Relaxed surfaces of Li2PO2N (Cmc21)

Miller indices refer to the conventional cell with roughly a = 9.2 Å, b = 5.5 Å, c = 4.7 Å. A slab's termination, or an adsorbate's site, needn't be the most stable one. Unless it was free, the lattice is the bulk crystal's, which may come from another functional.

A (010) slab (16 Li, 8 N, 16 O and 8 P atoms), relaxed in r2SCAN+rVV10:
48
Lattice="4.6889 0 0 0 8.9802 0 0 0 23.5465" pbc="T T F"
N 1.663 0 7.001
Li 0.061 2.965 7.354
Li 0.061 6.015 7.354
O 1.924 3.23 7.475
O 1.924 5.75 7.475
P 0.3 0 7.638
O 4.252 1.259 8.106
Li 2.375 1.509 8.092
Li 2.375 7.471 8.092
O 4.252 7.721 8.106
P 2.31 4.49 8.261
N 3.945 4.49 8.47
N 1.592 4.49 9.739
P 4.667 4.49 9.936
Li 4.652 1.536 10.027
Li 4.652 7.444 10.027
O 1.906 1.258 10.104
O 1.906 7.722 10.104
O 4.258 3.237 10.755
O 4.258 5.743 10.755
P 2.29 0 10.922
Li 2.316 3.002 10.908
Li 2.316 5.978 10.908
N 3.908 0 11.161
N 1.563 0 12.386
P 4.634 0 12.625
Li 4.66 3.002 12.638
Li 4.66 5.978 12.638
O 1.914 3.237 12.792
O 1.914 5.743 12.792
O 4.251 1.258 13.443
O 4.251 7.722 13.443
Li 2.307 1.536 13.519
Li 2.307 7.444 13.519
P 2.323 4.49 13.611
N 3.937 4.49 13.807
N 1.601 4.49 15.076
P 4.655 4.49 15.286
O 1.907 1.259 15.44
O 1.907 7.721 15.44
Li 0.03 1.509 15.455
Li 0.03 7.471 15.455
P 2.645 0 15.908
O 4.268 3.23 16.071
O 4.268 5.75 16.071
Li 2.406 2.965 16.192
Li 2.406 6.015 16.192
N 4.008 0 16.545

A (010) slab (24 Li, 12 N, 24 O and 12 P atoms), relaxed in r2SCAN+rVV10 with the first 24 atoms held:
72
Lattice="4.6889 0 0 0 8.9802 0 0 0 28.9114" pbc="T T F"
N 1.609 0 12.395
P 4.68 0 12.609
Li 0 2.995 12.623
Li 0 5.986 12.623
O 1.947 3.231 12.805
O 1.947 5.749 12.805
O 4.291 1.259 13.424
O 4.291 7.721 13.424
Li 2.344 1.495 13.606
P 2.336 4.49 13.62
Li 2.344 7.485 13.606
N 3.953 4.49 13.834
N 1.609 4.49 15.077
Li 0 1.495 15.306
P 4.68 4.49 15.291
Li 0 7.485 15.306
O 1.947 1.259 15.488
O 1.947 7.721 15.488
O 4.291 3.231 16.106
O 4.291 5.749 16.106
P 2.336 0 16.303
Li 2.344 2.995 16.288
Li 2.344 5.986 16.288
N 3.953 0 16.516
N 1.701 0 6.999
Li 0.096 2.966 7.35
Li 0.096 6.014 7.35
O 1.959 3.229 7.478
O 1.959 5.751 7.478
P 0.337 0 7.635
O 4.288 1.259 8.102
Li 2.411 1.509 8.095
Li 2.411 7.471 8.095
O 4.288 7.721 8.102
P 2.346 4.49 8.263
N 3.981 4.49 8.47
N 1.629 4.49 9.743
P 0.014 4.49 9.935
Li 0.001 1.536 10.021
Li 0.001 7.444 10.021
O 1.944 1.258 10.109
O 1.944 7.722 10.109
O 4.293 3.237 10.754
O 4.293 5.744 10.754
P 2.33 0 10.928
Li 2.35 2.997 10.92
Li 2.35 5.983 10.92
N 3.951 0 11.15
N 1.607 0 17.761
P 4.675 0 17.984
Li 0.005 2.997 17.992
Li 0.005 5.983 17.992
O 1.949 3.237 18.157
O 1.949 5.744 18.157
O 4.289 1.258 18.802
O 4.289 7.722 18.802
Li 2.346 1.536 18.891
Li 2.346 7.444 18.891
P 2.358 4.49 18.976
N 3.973 4.49 19.169
N 1.637 4.49 20.441
P 0.001 4.49 20.648
O 1.944 1.259 20.81
Li 0.066 1.509 20.816
Li 0.066 7.471 20.816
O 1.944 7.721 20.81
P 2.682 0 21.277
O 4.304 3.229 21.433
O 4.304 5.751 21.433
Li 2.441 2.966 21.561
Li 2.441 6.014 21.561
N 4.045 0 21.913
